IFCl2 (P-1)

IFCl2 was built from IBrCl2 (P-1; itself a constructed crystal) by replacing Br by F.

How was it computed?
Structure relaxed by r2SCAN+D3(BJ) in our DFT code. Also run on that structure: the hybrid HISS+SOC (our DFT code). Relaxed separately: the hybrid HSE06+D3(BJ) (our DFT code) and rVV10 (our DFT code).

Computing times, on virtual CPUs of a shared AMD EPYC server
Method | k-points | One run
r2SCAN+D3(BJ) (our DFT code) | 5×5×3 | 87 s on 1 CPU
rVV10 (our DFT code) | 5×5×3 | 66 s on 1 CPU
HISS+SOC (our DFT code) | 3×3×2 | 5.3 min on 4 CPUs
HSE06+D3(BJ) (our DFT code) | 3×3×2 | 84 s on 1 CPU
One run is the wall time to compute the 8-atom cell from scratch, at fixed geometry with those k-points, plus any analysis of its bands, orbitals and charges, which differs between methods. Semilocal runs correct the energies, forces and stresses of HISS+SOC (our DFT code) and HSE06+D3(BJ) (our DFT code) for a coarse k-mesh, and a single run's time leaves them out.

The formation energy's elemental references include the I2 molecule. HSE06+D3(BJ) (our DFT code): In tests on layered crystals, this functional made a layer's own lattice about 1% too small, and put the layers about 3% too close. HISS is a doubly range-separated hybrid on PBE, with exact exchange only at middle range. The HSE06+D3(BJ) k-mesh is coarse, which can put its gap about 0.05 eV off.

Where are the atoms?
Triclinic, P-1 (No. 2), with a = 5.519 Å, b = 5.522 Å, c = 7.562 Å, α = 70.2°, β = 77.0°, γ = 81.1°
Cl 2i (0.848, 0.200, 0.152), 2i (0.431, 0.761, 0.249)
F 2i (0.159, 0.263, 0.463)
I 2i (0.163, 0.501, 0.204)

I has 3 Cl at 2.36 to 2.75 and 1 F at 1.95 Å.

What does the calculation predict?
Property | r2SCAN+D3(BJ) | HSE06+D3(BJ) | rVV10 | HISS+SOC
Band gap (eV) | 2.00 | 2.83 | 1.42 | 3.44
Formation energy (eV/atom) | −0.767 | −0.728 | −0.834 | n/a
Volume per atom (Å³) | 26.32 | 26.45 | 26.01 | n/a
Bulk modulus (GPa) | 10 | 10 | 14 | n/a
Harmonic-mean electron mass (m_e) | 0.818 | n/a | 0.692 | 0.861
Harmonic-mean hole mass (m_e) | n/a | 2.74 | n/a | 3.85

In r2SCAN+D3(BJ) the gap is indirect; the valence edge is mainly I p and Cl p; the conduction edge is mainly I p and Cl p. Local-orbital vdW-DF-C09 in the program SIESTA disagrees on the volume per atom, giving 24.15 Å³.

What is known of its stability?
At 0 K, rVV10 finds no imaginary vibration at the zone centre.